Relaxed structures from a DFT study of C substituting for Si at the (114)[1-10] symmetric tilt grain boundary in C11b WSi2

They can include metastable forms and reference structures, such as a clean host or a free molecule. Learned potentials proposed many of the starting structures, and made any amorphous part.

A slab (CSi95W48), relaxed in r2SCAN with the first 24 atoms held:
144
Lattice="6.8128 -5.9878 0 6.8128 5.9878 0 0 0 37.21" pbc="T T F"
Si 1.984 0.124 16.901
Si 6.526 0.124 16.901
Si 11.068 0.124 16.901
Si 6.538 -2.527 17.208
Si 4.267 3.461 17.208
Si 8.809 3.461 17.208
W 6.48 -5.102 17.763
W 4.209 0.886 17.763
W 8.751 0.886 17.763
Si 4.564 -1.54 18.155
Si 9.106 -1.54 18.155
Si 6.835 4.448 18.155
Si 7.688 -3.392 19.041
Si 5.416 2.596 19.041
Si 9.958 2.596 19.041
W 2.389 -0.975 19.374
W 6.931 -0.975 19.374
W 11.473 -0.975 19.374
Si 2.749 1.519 19.88
Si 7.291 1.519 19.88
Si 11.833 1.519 19.88
Si 4.812 -1.76 20.519
Si 9.355 -1.76 20.519
Si 7.083 4.228 20.519
Si 4.181 0.448 6.526
Si 8.904 0.447 6.527
C 6.542 -5.416 7.241
W 6.542 0.848 7.497
W 1.804 0.756 7.553
W 11.278 0.757 7.554
Si 2.148 -1.712 7.916
Si 10.936 -1.712 7.917
Si 6.543 -1.554 7.883
Si 6.54 -3.772 8.149
Si 4.258 1.915 8.31
Si 8.824 1.916 8.309
W 4.271 -0.746 8.939
W 8.812 -0.747 8.938
W 6.541 5.205 8.879
Si 4.286 -3.305 9.296
Si 8.793 -3.306 9.295
Si 6.54 2.678 9.271
Si 2.004 0.067 9.902
Si 6.541 0.094 9.881
Si 11.079 0.067 9.902
W 6.54 -2.479 10.401
W 4.271 3.513 10.406
W 8.81 3.512 10.406
Si 6.54 -5.042 10.843
Si 4.267 0.951 10.84
Si 8.815 0.951 10.841
Si 4.27 -1.635 11.355
Si 8.81 -1.636 11.355
Si 6.54 4.34 11.366
W 8.809 -4.192 11.862
W 6.541 1.796 11.865
W 11.087 1.796 11.861
Si 2 -0.769 12.364
Si 6.54 -0.765 12.36
Si 11.081 -0.769 12.364
Si 6.542 -3.343 12.841
Si 4.271 2.64 12.845
Si 8.811 2.64 12.845
W 4.268 0.08 13.335
W 8.812 0.08 13.334
W 13.353 0.078 13.331
Si 4.27 -2.493 13.858
Si 8.809 -2.493 13.858
Si 6.539 3.493 13.859
Si 2.002 0.924 14.331
Si 6.542 0.925 14.328
Si 11.083 0.924 14.33
W 1.998 -1.629 14.84
W 6.54 -1.629 14.837
W 11.082 -1.629 14.84
Si 6.549 -4.224 15.322
Si 4.277 1.764 15.324
Si 8.82 1.764 15.324
Si 4.258 -0.766 15.773
Si 8.8 -0.766 15.773
Si 6.529 5.222 15.774
W 4.295 -3.345 16.297
W 8.837 -3.345 16.298
W 6.566 2.642 16.298
W 7.211 -5.22 20.923
W 4.94 0.768 20.923
W 9.482 0.768 20.923
Si 7.104 -2.661 21.407
Si 4.833 3.327 21.407
Si 9.375 3.327 21.407
Si 2.624 -0.078 21.88
Si 7.166 -0.078 21.88
Si 11.708 -0.078 21.88
W 4.871 -3.505 22.367
W 9.413 -3.505 22.367
W 7.142 2.482 22.367
Si 4.888 -0.915 22.922
Si 9.43 -0.915 22.922
Si 7.159 5.072 22.922
Si 7.147 -4.355 23.365
Si 4.876 1.633 23.365
Si 9.418 1.633 23.365
W 2.62 -1.789 23.859
W 7.162 -1.789 23.859
W 4.891 4.199 23.859
Si 2.612 0.77 24.374
Si 7.154 0.77 24.374
Si 11.695 0.77 24.374
Si 4.887 -2.642 24.849
Si 9.429 -2.642 24.849
Si 7.158 3.346 24.848
W 0.344 -0.068 25.353
W 4.886 -0.068 25.353
W 9.427 -0.068 25.353
Si 7.157 -3.503 25.863
Si 4.886 2.485 25.863
Si 9.428 2.485 25.863
Si 2.615 -0.919 26.383
Si 7.157 -0.919 26.383
Si 11.698 -0.919 26.383
W 2.617 1.641 26.795
W 7.159 1.641 26.795
W 11.7 1.641 26.795
Si 4.887 -1.795 27.327
Si 9.429 -1.795 27.327
Si 7.158 4.193 27.327
Si 7.157 -5.174 27.926
Si 4.886 0.814 27.926
Si 9.428 0.814 27.926
W 7.157 -2.632 28.288
W 4.886 3.355 28.288
W 9.428 3.355 28.288
Si 2.617 0.109 28.947
Si 7.159 0.109 28.946
Si 11.701 0.109 28.947
Si 4.885 -3.53 29.288
Si 9.427 -3.53 29.288
Si 7.156 2.458 29.288
W 4.89 -1.06 29.691
W 9.432 -1.06 29.691
W 7.161 4.928 29.691
Si 2.62 -1.388 30.715
Si 7.162 -1.388 30.715
Si 11.703 -1.388 30.715

A slab (CSi95W48), relaxed in r2SCAN with the first 24 atoms held:
144
Lattice="6.8128 -5.9878 0 6.8128 5.9878 0 0 0 37.21" pbc="T T F"
Si 1.984 0.124 16.901
Si 6.526 0.124 16.901
Si 11.068 0.124 16.901
Si 6.538 -2.527 17.208
Si 4.267 3.461 17.208
Si 8.809 3.461 17.208
W 6.48 -5.102 17.763
W 4.209 0.886 17.763
W 8.751 0.886 17.763
Si 4.564 -1.54 18.155
Si 9.106 -1.54 18.155
Si 6.835 4.448 18.155
Si 7.688 -3.392 19.041
Si 5.416 2.596 19.041
Si 9.958 2.596 19.041
W 2.389 -0.975 19.374
W 6.931 -0.975 19.374
W 11.473 -0.975 19.374
Si 2.749 1.519 19.88
Si 7.291 1.519 19.88
Si 11.833 1.519 19.88
Si 4.812 -1.76 20.519
Si 9.355 -1.76 20.519
Si 7.083 4.228 20.519
Si 6.554 -5.509 6.495
Si 4.283 0.478 6.496
Si 8.825 0.478 6.495
W 2.012 0.802 7.521
W 6.553 0.802 7.521
W 11.095 0.802 7.521
Si 1.989 -1.669 7.926
Si 6.531 -1.669 7.926
Si 11.073 -1.669 7.925
Si 6.547 -4.017 8.268
Si 4.276 1.971 8.267
Si 8.818 1.971 8.267
W 4.269 -0.769 8.922
W 8.811 -0.769 8.922
W 6.54 5.218 8.922
Si 4.272 -3.313 9.293
Si 8.814 -3.313 9.293
Si 6.543 2.675 9.293
Si 1.999 0.069 9.886
Si 6.541 0.069 9.886
Si 11.083 0.069 9.886
W 6.542 -2.484 10.414
W 4.271 3.503 10.414
W 8.813 3.504 10.414
Si 6.541 -5.043 10.832
Si 4.271 0.944 10.832
Si 8.812 0.944 10.832
Si 4.271 -1.64 11.351
Si 8.813 -1.64 11.351
Si 6.542 4.348 11.351
W 8.813 -4.191 11.864
W 6.542 1.797 11.864
W 11.084 1.797 11.864
Si 2 -0.769 12.36
Si 6.541 -0.769 12.36
Si 11.083 -0.769 12.36
Si 6.542 -3.347 12.845
Si 4.271 2.641 12.845
Si 8.813 2.641 12.845
W 4.27 0.079 13.333
W 8.812 0.079 13.333
W 13.354 0.079 13.333
Si 4.269 -2.494 13.857
Si 8.811 -2.494 13.857
Si 6.54 3.494 13.857
Si 2.001 0.923 14.329
Si 6.542 0.923 14.329
Si 11.084 0.923 14.329
W 1.998 -1.629 14.841
W 6.54 -1.629 14.841
W 11.082 -1.629 14.841
Si 6.549 -4.224 15.323
Si 4.278 1.764 15.323
Si 8.82 1.764 15.323
Si 4.258 -0.766 15.773
Si 8.8 -0.766 15.773
Si 6.529 5.222 15.773
W 4.295 -3.345 16.299
W 8.837 -3.345 16.3
W 6.566 2.643 16.299
W 7.209 -5.218 20.928
W 4.937 0.769 20.927
W 9.48 0.769 20.926
Si 7.103 -2.659 21.405
Si 4.832 3.328 21.405
Si 9.374 3.33 21.404
Si 2.624 -0.075 21.88
Si 7.163 -0.075 21.879
Si 11.709 -0.076 21.879
W 4.874 -3.502 22.373
W 9.412 -3.5 22.377
W 7.138 2.486 22.373
Si 4.888 -0.913 22.922
Si 9.429 -0.91 22.913
Si 7.157 5.075 22.923
Si 7.145 -4.355 23.365
Si 4.876 1.633 23.364
Si 9.418 1.644 23.356
W 2.619 -1.782 23.856
W 7.16 -1.786 23.869
W 4.889 4.202 23.869
Si 2.611 0.767 24.377
Si 7.148 0.778 24.376
Si 11.7 0.778 24.376
Si 9.427 -2.647 24.826
Si 4.882 -2.643 24.851
Si 7.16 3.345 24.851
W 9.427 -0.044 25.331
W 0.358 -0.059 25.364
W 4.869 -0.059 25.364
Si 7.149 -3.509 25.862
Si 4.892 2.479 25.862
Si 9.427 2.496 25.866
Si 2.614 -0.939 26.353
Si 7.127 -0.917 26.381
Si 11.726 -0.918 26.381
W 7.168 1.638 26.805
W 11.687 1.638 26.804
W 2.616 1.694 26.897
Si 9.426 -1.679 27.16
Si 4.898 -1.793 27.344
Si 7.144 4.195 27.344
Si 7.127 -5.187 27.939
Si 4.915 0.799 27.939
Si 9.427 0.805 27.927
W 7.217 -2.66 28.28
W 4.825 3.327 28.281
W 9.429 3.378 28.265
C 9.43 -2.975 28.621
Si 2.615 -0.072 28.779
Si 7.164 0.169 29.034
Si 11.69 0.169 29.034
Si 4.908 -3.484 29.316
Si 7.144 2.504 29.317
W 9.429 -1.229 29.623
W 4.89 -1.049 29.717
W 7.151 4.941 29.717
Si 7.169 -1.423 30.72
Si 11.687 -1.424 30.72
Si 2.614 -1.26 30.76

A slab (CSi95W48), relaxed in r2SCAN with the first 24 atoms held:
144
Lattice="6.8128 -5.9878 0 6.8128 5.9878 0 0 0 37.21" pbc="T T F"
Si 1.984 0.124 16.901
Si 6.526 0.124 16.901
Si 11.068 0.124 16.901
Si 6.538 -2.527 17.208
Si 4.267 3.461 17.208
Si 8.809 3.461 17.208
W 6.48 -5.102 17.763
W 4.209 0.886 17.763
W 8.751 0.886 17.763
Si 4.564 -1.54 18.155
Si 9.106 -1.54 18.155
Si 6.835 4.448 18.155
Si 7.688 -3.392 19.041
Si 5.416 2.596 19.041
Si 9.958 2.596 19.041
W 2.389 -0.975 19.374
W 6.931 -0.975 19.374
W 11.473 -0.975 19.374
Si 2.749 1.519 19.88
Si 7.291 1.519 19.88
Si 11.833 1.519 19.88
Si 4.812 -1.76 20.519
Si 9.355 -1.76 20.519
Si 7.083 4.228 20.519
Si 6.554 -5.511 6.496
Si 4.283 0.477 6.496
Si 8.825 0.477 6.496
W 2.011 0.802 7.521
W 6.553 0.802 7.521
W 11.095 0.802 7.521
Si 1.989 -1.669 7.926
Si 6.53 -1.67 7.926
Si 11.073 -1.669 7.926
Si 6.547 -4.018 8.268
Si 4.276 1.97 8.268
Si 8.817 1.97 8.268
W 4.268 -0.77 8.922
W 8.81 -0.77 8.922
W 6.539 5.218 8.922
Si 4.272 -3.313 9.293
Si 8.814 -3.313 9.293
Si 6.543 2.674 9.293
Si 1.999 0.069 9.886
Si 6.541 0.069 9.886
Si 11.082 0.069 9.886
W 6.542 -2.485 10.414
W 4.271 3.503 10.414
W 8.813 3.503 10.414
Si 6.541 -5.044 10.832
Si 4.27 0.944 10.832
Si 8.812 0.944 10.832
Si 4.27 -1.64 11.351
Si 8.812 -1.64 11.351
Si 6.541 4.347 11.351
W 8.813 -4.191 11.864
W 6.542 1.796 11.864
W 11.084 1.796 11.864
Si 1.999 -0.769 12.36
Si 6.541 -0.769 12.36
Si 11.083 -0.769 12.36
Si 6.542 -3.347 12.845
Si 4.271 2.641 12.845
Si 8.812 2.641 12.845
W 4.27 0.079 13.333
W 8.812 0.079 13.333
W 13.354 0.079 13.333
Si 4.269 -2.494 13.857
Si 8.811 -2.494 13.857
Si 6.54 3.494 13.857
Si 2 0.923 14.329
Si 6.542 0.923 14.329
Si 11.084 0.923 14.329
W 1.998 -1.629 14.84
W 6.54 -1.629 14.84
W 11.082 -1.629 14.84
Si 6.549 -4.224 15.323
Si 4.278 1.764 15.323
Si 8.82 1.764 15.323
Si 4.258 -0.766 15.773
Si 8.8 -0.766 15.773
Si 6.529 5.222 15.773
W 4.295 -3.345 16.298
W 8.837 -3.345 16.298
W 6.566 2.643 16.298
W 7.21 -5.22 20.924
W 4.939 0.767 20.924
W 9.481 0.769 20.925
Si 7.103 -2.66 21.406
Si 4.834 3.328 21.407
Si 9.375 3.329 21.409
Si 2.624 -0.079 21.88
Si 7.166 -0.076 21.88
Si 11.709 -0.076 21.88
W 4.872 -3.504 22.371
W 9.413 -3.504 22.363
W 7.141 2.484 22.37
Si 4.888 -0.918 22.919
Si 9.43 -0.909 22.921
Si 7.159 5.07 22.919
Si 7.146 -4.356 23.361
Si 4.877 1.632 23.362
Si 9.418 1.642 23.367
W 2.619 -1.785 23.867
W 7.16 -1.786 23.862
W 4.891 4.201 23.862
Si 2.612 0.766 24.362
Si 7.154 0.774 24.377
Si 11.694 0.774 24.378
Si 9.428 -2.643 24.824
Si 4.884 -2.64 24.857
Si 7.159 3.348 24.856
W 9.427 -0.05 25.348
W 0.345 -0.069 25.354
W 4.883 -0.069 25.355
Si 7.153 -3.505 25.85
Si 4.889 2.484 25.85
Si 9.427 2.495 25.881
Si 2.614 -0.903 26.401
Si 7.144 -0.919 26.387
Si 11.711 -0.919 26.388
W 7.154 1.646 26.81
W 11.703 1.647 26.81
W 2.616 1.69 26.808
Si 9.429 -1.763 27.224
Si 4.864 -1.791 27.356
Si 7.179 4.197 27.356
Si 7.15 -5.213 27.884
Si 4.89 0.774 27.884
Si 9.428 0.812 27.96
W 7.264 -2.678 28.287
W 4.78 3.308 28.286
W 9.427 3.342 28.317
C 9.427 -3.358 28.908
Si 7.176 0.106 28.971
Si 11.682 0.11 28.977
Si 2.616 0.722 29.166
Si 4.957 -3.493 29.299
Si 7.085 2.494 29.298
W 9.43 -1.275 29.626
W 4.894 -1.002 29.692
W 7.154 4.987 29.69
Si 2.618 -1.147 30.614
Si 7.142 -1.471 30.693
Si 11.719 -1.473 30.691

A slab (CSi95W48), relaxed in r2SCAN with the first 24 atoms held:
144
Lattice="6.8128 -5.9878 0 6.8128 5.9878 0 0 0 37.21" pbc="T T F"
Si 1.984 0.124 16.901
Si 6.526 0.124 16.901
Si 11.068 0.124 16.901
Si 6.538 -2.527 17.208
Si 4.267 3.461 17.208
Si 8.809 3.461 17.208
W 6.48 -5.102 17.763
W 4.209 0.886 17.763
W 8.751 0.886 17.763
Si 4.564 -1.54 18.155
Si 9.106 -1.54 18.155
Si 6.835 4.448 18.155
Si 7.688 -3.392 19.041
Si 5.416 2.596 19.041
Si 9.958 2.596 19.041
W 2.389 -0.975 19.374
W 6.931 -0.975 19.374
W 11.473 -0.975 19.374
Si 2.749 1.519 19.88
Si 7.291 1.519 19.88
Si 11.833 1.519 19.88
Si 4.812 -1.76 20.519
Si 9.355 -1.76 20.519
Si 7.083 4.228 20.519
Si 4.173 0.427 6.418
Si 6.528 -5.356 6.488
Si 8.798 0.377 6.552
C 5.424 -0.83 7.227
W 1.958 0.791 7.532
W 6.507 0.763 7.462
W 11.086 0.799 7.521
Si 11.177 -1.662 7.925
Si 8.684 4.319 7.918
Si 4.228 2.004 8.209
Si 8.874 1.98 8.26
Si 6.534 -4.154 8.471
W 4.256 -0.78 8.86
W 8.877 -0.723 8.931
W 6.534 5.245 8.953
Si 4.315 -3.3 9.3
Si 8.779 -3.266 9.278
Si 6.53 2.659 9.322
Si 6.58 -0.001 9.842
Si 2.002 0.079 9.903
Si 11.066 0.072 9.908
W 6.534 -2.503 10.449
W 4.277 3.505 10.41
W 8.812 3.517 10.407
Si 8.814 0.947 10.826
Si 4.281 0.952 10.813
Si 6.54 -5.063 10.881
Si 8.81 -1.629 11.346
Si 4.276 -1.642 11.362
Si 6.543 4.347 11.362
W 6.547 1.789 11.841
W 8.82 -4.192 11.861
W 11.081 1.8 11.866
Si 6.541 -0.763 12.348
Si 2.002 -0.767 12.363
Si 11.082 -0.77 12.363
Si 6.545 -3.337 12.837
Si 4.27 2.641 12.838
Si 8.819 2.642 12.843
W 4.269 0.084 13.333
W 8.815 0.083 13.337
W 13.354 0.078 13.346
Si 4.271 -2.494 13.858
Si 8.812 -2.494 13.855
Si 6.54 3.49 13.857
Si 2.001 0.925 14.331
Si 6.545 0.921 14.325
Si 11.085 0.924 14.333
W 1.997 -1.629 14.841
W 6.541 -1.63 14.841
W 11.085 -1.63 14.84
Si 6.549 -4.222 15.323
Si 4.279 1.764 15.32
Si 8.819 1.763 15.321
Si 4.259 -0.765 15.771
Si 8.8 -0.765 15.772
Si 6.529 5.221 15.777
W 4.296 -3.344 16.301
W 8.838 -3.345 16.299
W 6.567 2.642 16.298
W 7.211 -5.22 20.923
W 4.94 0.768 20.923
W 9.481 0.768 20.923
Si 7.104 -2.66 21.407
Si 4.833 3.327 21.408
Si 9.375 3.327 21.407
Si 2.624 -0.077 21.88
Si 7.166 -0.078 21.88
Si 11.708 -0.077 21.88
W 4.871 -3.504 22.367
W 9.413 -3.504 22.367
W 7.142 2.483 22.367
Si 4.888 -0.914 22.922
Si 9.43 -0.915 22.922
Si 7.159 5.073 22.922
Si 7.147 -4.354 23.365
Si 4.876 1.633 23.365
Si 9.418 1.633 23.365
W 2.619 -1.787 23.859
W 7.161 -1.787 23.859
W 4.89 4.2 23.859
Si 2.611 0.772 24.374
Si 7.153 0.772 24.374
Si 11.695 0.772 24.374
Si 4.887 -2.641 24.849
Si 9.429 -2.641 24.849
Si 7.158 3.347 24.849
W 0.343 -0.066 25.353
W 4.885 -0.066 25.353
W 9.427 -0.066 25.353
Si 7.157 -3.502 25.863
Si 4.886 2.486 25.863
Si 9.428 2.486 25.863
Si 2.614 -0.917 26.383
Si 7.156 -0.917 26.383
Si 11.698 -0.917 26.383
W 2.616 1.643 26.795
W 7.158 1.643 26.795
W 11.7 1.643 26.795
Si 4.887 -1.793 27.327
Si 9.429 -1.793 27.328
Si 7.158 4.195 27.327
Si 7.157 -5.172 27.926
Si 4.886 0.816 27.926
Si 9.428 0.816 27.926
W 7.157 -2.631 28.288
W 4.886 3.357 28.288
W 9.428 3.357 28.288
Si 2.616 0.111 28.947
Si 7.158 0.111 28.947
Si 11.7 0.111 28.947
Si 4.887 -3.528 29.289
Si 9.428 -3.528 29.289
Si 7.157 2.46 29.289
W 4.889 -1.057 29.691
W 9.431 -1.057 29.691
W 7.16 4.93 29.691
Si 2.618 -1.386 30.715
Si 7.16 -1.386 30.715
Si 11.702 -1.386 30.715
